Relaxed structures from a DFT study of CH4 adsorbed on Si-terminated C49-TiSi2(021) (axes a < c < b)

They can include metastable forms and reference structures, such as a clean host or a free molecule. Learned potentials proposed many of the starting structures, and made any amorphous part.

A slab (CH4Si60Ti30), relaxed in rev-vdW-DF2 with the first 50 atoms held:
95
Lattice="11.7086 0 0 -1.6479 11.592 0 0 0 25" pbc="T T F"
Si 1.822 2.099 6
Si 10.859 4.418 6
Si 8.188 6.736 6
Si 5.517 9.055 6
Si 2.845 11.373 6
Si 8.806 2.053 6.371
Si 6.135 4.371 6.371
Si 3.464 6.689 6.371
Si 0.793 9.008 6.371
Si 9.83 11.326 6.371
Ti 7.108 0.096 7.026
Ti 4.437 2.414 7.026
Ti 1.766 4.732 7.026
Ti -0.906 7.051 7.026
Ti 8.132 9.369 7.026
Ti 11.299 2.226 7.299
Ti 8.627 4.544 7.299
Ti 5.956 6.863 7.299
Ti 3.285 9.181 7.299
Ti 0.614 11.499 7.299
Si 9.6 0.269 7.954
Si 6.929 2.587 7.954
Si 4.258 4.906 7.954
Si 1.586 7.224 7.954
Si -1.085 9.543 7.954
Si 4.876 0.222 8.325
Si 2.205 2.541 8.325
Si -0.466 4.859 8.325
Si 8.571 7.177 8.325
Si 5.9 9.496 8.325
Si 0.732 0.844 9.162
Si 9.77 3.162 9.162
Si 7.098 5.481 9.162
Si 4.427 7.799 9.162
Si 1.756 10.117 9.162
Si 7.717 0.797 9.533
Si 5.045 3.115 9.533
Si 2.374 5.434 9.533
Si -0.297 7.752 9.533
Si 8.74 10.07 9.533
Ti 3.347 1.158 10.188
Ti 0.676 3.477 10.188
Ti 9.713 5.795 10.188
Ti 7.042 8.114 10.188
Ti 4.371 10.432 10.188
Ti 10.209 0.97 10.46
Ti 7.538 3.289 10.46
Ti 4.866 5.607 10.46
Ti 2.195 7.926 10.46
Ti -0.476 10.244 10.46
Si 5.844 1.337 11.136
Si 3.173 3.655 11.136
Si 0.501 5.974 11.136
Si 9.539 8.292 11.136
Si 6.868 10.61 11.136
Si 1.149 1.324 11.515
Si 10.186 3.642 11.516
Si 7.515 5.96 11.516
Si 4.843 8.279 11.516
Si 2.172 10.597 11.515
Si 8.715 1.947 12.326
Si 6.044 4.266 12.326
Si 3.373 6.584 12.326
Si 0.702 8.902 12.325
Si 9.738 11.221 12.325
Si 3.925 1.824 12.814
Si 1.254 4.143 12.812
Si 10.291 6.461 12.813
Si 7.62 8.78 12.813
Si 4.949 11.098 12.812
Ti 11.251 2.17 13.338
Ti 8.58 4.489 13.337
Ti 5.908 6.808 13.337
Ti 3.236 9.126 13.338
Ti 0.565 11.444 13.334
Ti 6.461 2.048 13.614
Ti 3.79 4.367 13.614
Ti 1.119 6.685 13.615
Ti 10.156 9.004 13.614
Ti 7.484 11.322 13.615
Si 4.795 0.126 14.364
Si 2.12 2.447 14.365
Si -0.548 4.763 14.366
Si 8.489 7.083 14.366
Si 5.816 9.401 14.366
Si 8.887 2.145 14.643
Si 6.216 4.464 14.642
Si 3.544 6.782 14.643
Si 0.873 9.1 14.641
Si 9.91 11.418 14.641
H 1.589 11.407 17.417
H 1.835 0.924 17.46
H -0.06 10.754 17.677
C 2.26 0.004 17.881
H 2.384 0.12 18.964

A slab (CH4Si60Ti30), relaxed in rev-vdW-DF2 with the first 50 atoms held:
95
Lattice="11.7086 0 0 -1.6479 11.592 0 0 0 25" pbc="T T F"
Si 1.822 2.099 6
Si 10.859 4.418 6
Si 8.188 6.736 6
Si 5.517 9.055 6
Si 2.845 11.373 6
Si 8.806 2.053 6.371
Si 6.135 4.371 6.371
Si 3.464 6.689 6.371
Si 0.793 9.008 6.371
Si 9.83 11.326 6.371
Ti 7.108 0.096 7.026
Ti 4.437 2.414 7.026
Ti 1.766 4.732 7.026
Ti -0.906 7.051 7.026
Ti 8.132 9.369 7.026
Ti 11.299 2.226 7.299
Ti 8.627 4.544 7.299
Ti 5.956 6.863 7.299
Ti 3.285 9.181 7.299
Ti 0.614 11.499 7.299
Si 9.6 0.269 7.954
Si 6.929 2.587 7.954
Si 4.258 4.906 7.954
Si 1.586 7.224 7.954
Si -1.085 9.543 7.954
Si 4.876 0.222 8.325
Si 2.205 2.541 8.325
Si -0.466 4.859 8.325
Si 8.571 7.177 8.325
Si 5.9 9.496 8.325
Si 0.732 0.844 9.162
Si 9.77 3.162 9.162
Si 7.098 5.481 9.162
Si 4.427 7.799 9.162
Si 1.756 10.117 9.162
Si 7.717 0.797 9.533
Si 5.045 3.115 9.533
Si 2.374 5.434 9.533
Si -0.297 7.752 9.533
Si 8.74 10.07 9.533
Ti 3.347 1.158 10.188
Ti 0.676 3.477 10.188
Ti 9.713 5.795 10.188
Ti 7.042 8.114 10.188
Ti 4.371 10.432 10.188
Ti 10.209 0.97 10.46
Ti 7.538 3.289 10.46
Ti 4.866 5.607 10.46
Ti 2.195 7.926 10.46
Ti -0.476 10.244 10.46
Si 5.844 1.337 11.136
Si 3.173 3.655 11.136
Si 0.501 5.974 11.136
Si 9.539 8.292 11.136
Si 6.868 10.61 11.136
Si 1.149 1.324 11.515
Si 10.186 3.642 11.516
Si 7.515 5.96 11.516
Si 4.843 8.279 11.516
Si 2.172 10.597 11.515
Si 8.715 1.947 12.326
Si 6.044 4.266 12.326
Si 3.373 6.584 12.326
Si 0.702 8.902 12.325
Si 9.738 11.221 12.325
Si 3.925 1.824 12.814
Si 1.254 4.143 12.812
Si 10.291 6.461 12.813
Si 7.62 8.78 12.813
Si 4.949 11.098 12.811
Ti 11.251 2.17 13.338
Ti 8.58 4.489 13.337
Ti 5.908 6.808 13.337
Ti 3.237 9.126 13.338
Ti 0.565 11.444 13.334
Ti 6.461 2.048 13.614
Ti 3.79 4.367 13.614
Ti 1.119 6.685 13.615
Ti 10.156 9.004 13.614
Ti 7.484 11.322 13.615
Si 4.796 0.125 14.364
Si 2.12 2.447 14.364
Si -0.548 4.763 14.366
Si 8.489 7.083 14.366
Si 5.816 9.401 14.366
Si 8.887 2.145 14.643
Si 6.216 4.464 14.642
Si 3.544 6.782 14.643
Si 0.873 9.1 14.641
Si 9.911 11.418 14.641
H 1.979 0.897 17.44
H 1.685 11.321 17.439
H 0.006 10.742 17.675
C 0.709 11.558 17.881
H 2.466 0.091 18.965

A slab (CH4Si60Ti30), relaxed in rev-vdW-DF2 with the first 50 atoms held:
95
Lattice="11.7086 0 0 -1.6479 11.592 0 0 0 25" pbc="T T F"
Si 1.822 2.099 6
Si 10.859 4.418 6
Si 8.188 6.736 6
Si 5.517 9.055 6
Si 2.845 11.373 6
Si 8.806 2.053 6.371
Si 6.135 4.371 6.371
Si 3.464 6.689 6.371
Si 0.793 9.008 6.371
Si 9.83 11.326 6.371
Ti 7.108 0.096 7.026
Ti 4.437 2.414 7.026
Ti 1.766 4.732 7.026
Ti -0.906 7.051 7.026
Ti 8.132 9.369 7.026
Ti 11.299 2.226 7.299
Ti 8.627 4.544 7.299
Ti 5.956 6.863 7.299
Ti 3.285 9.181 7.299
Ti 0.614 11.499 7.299
Si 9.6 0.269 7.954
Si 6.929 2.587 7.954
Si 4.258 4.906 7.954
Si 1.586 7.224 7.954
Si -1.085 9.543 7.954
Si 4.876 0.222 8.325
Si 2.205 2.541 8.325
Si -0.466 4.859 8.325
Si 8.571 7.177 8.325
Si 5.9 9.496 8.325
Si 0.732 0.844 9.162
Si 9.77 3.162 9.162
Si 7.098 5.481 9.162
Si 4.427 7.799 9.162
Si 1.756 10.117 9.162
Si 7.717 0.797 9.533
Si 5.045 3.115 9.533
Si 2.374 5.434 9.533
Si -0.297 7.752 9.533
Si 8.74 10.07 9.533
Ti 3.347 1.158 10.188
Ti 0.676 3.477 10.188
Ti 9.713 5.795 10.188
Ti 7.042 8.114 10.188
Ti 4.371 10.432 10.188
Ti 10.209 0.97 10.46
Ti 7.538 3.289 10.46
Ti 4.866 5.607 10.46
Ti 2.195 7.926 10.46
Ti -0.476 10.244 10.46
Si 5.844 1.337 11.136
Si 3.173 3.655 11.136
Si 0.501 5.974 11.136
Si 9.539 8.292 11.136
Si 6.868 10.61 11.136
Si 1.149 1.324 11.515
Si 10.186 3.642 11.516
Si 7.515 5.96 11.516
Si 4.843 8.279 11.516
Si 2.173 10.597 11.515
Si 8.716 1.948 12.326
Si 6.044 4.266 12.326
Si 3.373 6.584 12.326
Si 0.702 8.902 12.325
Si 9.738 11.221 12.325
Si 3.925 1.825 12.814
Si 1.254 4.144 12.811
Si 10.291 6.462 12.813
Si 7.62 8.78 12.813
Si 4.949 11.098 12.811
Ti 11.252 2.171 13.338
Ti 8.58 4.489 13.337
Ti 5.908 6.808 13.337
Ti 3.237 9.127 13.338
Ti 0.566 11.444 13.334
Ti 6.461 2.049 13.614
Ti 3.79 4.367 13.614
Ti 1.119 6.685 13.615
Ti 10.156 9.004 13.614
Ti 7.484 11.322 13.615
Si 4.796 0.126 14.364
Si 2.12 2.448 14.364
Si -0.548 4.763 14.366
Si 8.489 7.083 14.366
Si 5.817 9.401 14.366
Si 8.887 2.145 14.643
Si 6.216 4.464 14.642
Si 3.544 6.782 14.643
Si 0.873 9.101 14.641
Si 9.911 11.419 14.641
H 1.63 11.481 17.416
H 1.881 1.003 17.468
H -0.023 10.831 17.652
C 2.299 0.074 17.876
H 2.415 0.17 18.962

A slab (CH4Si60Ti30), relaxed in rev-vdW-DF2 with the first 50 atoms held:
95
Lattice="11.7086 0 0 -1.6479 11.592 0 0 0 25" pbc="T T F"
Si 1.822 2.099 6
Si 10.859 4.418 6
Si 8.188 6.736 6
Si 5.517 9.055 6
Si 2.845 11.373 6
Si 8.806 2.053 6.371
Si 6.135 4.371 6.371
Si 3.464 6.689 6.371
Si 0.793 9.008 6.371
Si 9.83 11.326 6.371
Ti 7.108 0.096 7.026
Ti 4.437 2.414 7.026
Ti 1.766 4.732 7.026
Ti -0.906 7.051 7.026
Ti 8.132 9.369 7.026
Ti 11.299 2.226 7.299
Ti 8.627 4.544 7.299
Ti 5.956 6.863 7.299
Ti 3.285 9.181 7.299
Ti 0.614 11.499 7.299
Si 9.6 0.269 7.954
Si 6.929 2.587 7.954
Si 4.258 4.906 7.954
Si 1.586 7.224 7.954
Si -1.085 9.543 7.954
Si 4.876 0.222 8.325
Si 2.205 2.541 8.325
Si -0.466 4.859 8.325
Si 8.571 7.177 8.325
Si 5.9 9.496 8.325
Si 0.732 0.844 9.162
Si 9.77 3.162 9.162
Si 7.098 5.481 9.162
Si 4.427 7.799 9.162
Si 1.756 10.117 9.162
Si 7.717 0.797 9.533
Si 5.045 3.115 9.533
Si 2.374 5.434 9.533
Si -0.297 7.752 9.533
Si 8.74 10.07 9.533
Ti 3.347 1.158 10.188
Ti 0.676 3.477 10.188
Ti 9.713 5.795 10.188
Ti 7.042 8.114 10.188
Ti 4.371 10.432 10.188
Ti 10.209 0.97 10.46
Ti 7.538 3.289 10.46
Ti 4.866 5.607 10.46
Ti 2.195 7.926 10.46
Ti -0.476 10.244 10.46
Si 5.844 1.337 11.136
Si 3.172 3.656 11.136
Si 0.501 5.974 11.136
Si 9.539 8.292 11.136
Si 6.867 10.611 11.136
Si 1.149 1.323 11.516
Si 10.186 3.642 11.516
Si 7.515 5.96 11.516
Si 4.844 8.279 11.515
Si 2.172 10.598 11.515
Si 8.715 1.947 12.326
Si 6.044 4.266 12.326
Si 3.373 6.584 12.325
Si 0.701 8.903 12.325
Si 9.739 11.221 12.326
Si 3.925 1.825 12.812
Si 1.254 4.143 12.813
Si 10.291 6.462 12.813
Si 7.62 8.78 12.812
Si 4.949 11.098 12.814
Ti 11.251 2.171 13.337
Ti 8.58 4.489 13.337
Ti 5.908 6.808 13.338
Ti 3.237 9.126 13.334
Ti 0.566 11.444 13.338
Ti 6.461 2.048 13.614
Ti 3.79 4.367 13.615
Ti 1.119 6.685 13.614
Ti 10.156 9.004 13.615
Ti 7.484 11.322 13.614
Si 4.792 0.129 14.365
Si 2.123 2.445 14.366
Si -0.548 4.764 14.366
Si 8.488 7.083 14.366
Si 5.819 9.399 14.364
Si 8.887 2.145 14.642
Si 6.215 4.464 14.643
Si 3.544 6.782 14.641
Si 0.873 9.1 14.641
Si 9.91 11.419 14.642
H 3.084 10.125 17.421
H 4.377 8.891 17.478
H 2.665 8.402 17.683
C 3.404 9.186 17.89
H 3.492 9.328 18.973

A slab (CH4Si60Ti30), relaxed in rev-vdW-DF2 with the first 50 atoms held:
95
Lattice="11.7086 0 0 -1.6479 11.592 0 0 0 25" pbc="T T F"
Si 1.822 2.099 6
Si 10.859 4.418 6
Si 8.188 6.736 6
Si 5.517 9.055 6
Si 2.845 11.373 6
Si 8.806 2.053 6.371
Si 6.135 4.371 6.371
Si 3.464 6.689 6.371
Si 0.793 9.008 6.371
Si 9.83 11.326 6.371
Ti 7.108 0.096 7.026
Ti 4.437 2.414 7.026
Ti 1.766 4.732 7.026
Ti -0.906 7.051 7.026
Ti 8.132 9.369 7.026
Ti 11.299 2.226 7.299
Ti 8.627 4.544 7.299
Ti 5.956 6.863 7.299
Ti 3.285 9.181 7.299
Ti 0.614 11.499 7.299
Si 9.6 0.269 7.954
Si 6.929 2.587 7.954
Si 4.258 4.906 7.954
Si 1.586 7.224 7.954
Si -1.085 9.543 7.954
Si 4.876 0.222 8.325
Si 2.205 2.541 8.325
Si -0.466 4.859 8.325
Si 8.571 7.177 8.325
Si 5.9 9.496 8.325
Si 0.732 0.844 9.162
Si 9.77 3.162 9.162
Si 7.098 5.481 9.162
Si 4.427 7.799 9.162
Si 1.756 10.117 9.162
Si 7.717 0.797 9.533
Si 5.045 3.115 9.533
Si 2.374 5.434 9.533
Si -0.297 7.752 9.533
Si 8.74 10.07 9.533
Ti 3.347 1.158 10.188
Ti 0.676 3.477 10.188
Ti 9.713 5.795 10.188
Ti 7.042 8.114 10.188
Ti 4.371 10.432 10.188
Ti 10.209 0.97 10.46
Ti 7.538 3.289 10.46
Ti 4.866 5.607 10.46
Ti 2.195 7.926 10.46
Ti -0.476 10.244 10.46
Si 5.844 1.337 11.136
Si 3.173 3.655 11.136
Si 0.501 5.974 11.136
Si 9.539 8.292 11.136
Si 6.867 10.611 11.136
Si 1.149 1.324 11.516
Si 10.186 3.642 11.515
Si 7.515 5.961 11.515
Si 4.844 8.279 11.516
Si 2.172 10.597 11.515
Si 8.716 1.948 12.326
Si 6.044 4.266 12.325
Si 3.373 6.584 12.326
Si 0.702 8.903 12.326
Si 9.739 11.221 12.326
Si 3.925 1.825 12.814
Si 1.254 4.144 12.811
Si 10.292 6.462 12.813
Si 7.62 8.78 12.813
Si 4.949 11.099 12.813
Ti 11.251 2.171 13.337
Ti 8.58 4.49 13.337
Ti 5.909 6.808 13.337
Ti 3.237 9.126 13.337
Ti 0.566 11.445 13.337
Ti 6.462 2.049 13.614
Ti 3.79 4.367 13.613
Ti 1.119 6.685 13.615
Ti 10.156 9.004 13.615
Ti 7.485 11.322 13.615
Si 4.794 0.127 14.366
Si 2.12 2.446 14.363
Si -0.548 4.764 14.366
Si 8.489 7.082 14.366
Si 5.817 9.401 14.366
Si 8.887 2.146 14.643
Si 6.216 4.463 14.64
Si 3.545 6.782 14.643
Si 0.873 9.101 14.642
Si 9.911 11.419 14.642
H 4.7 2.187 17.312
H 3.682 3.649 17.471
C 4.477 3.058 17.942
H 5.38 3.673 18.045
H 4.148 2.723 18.933
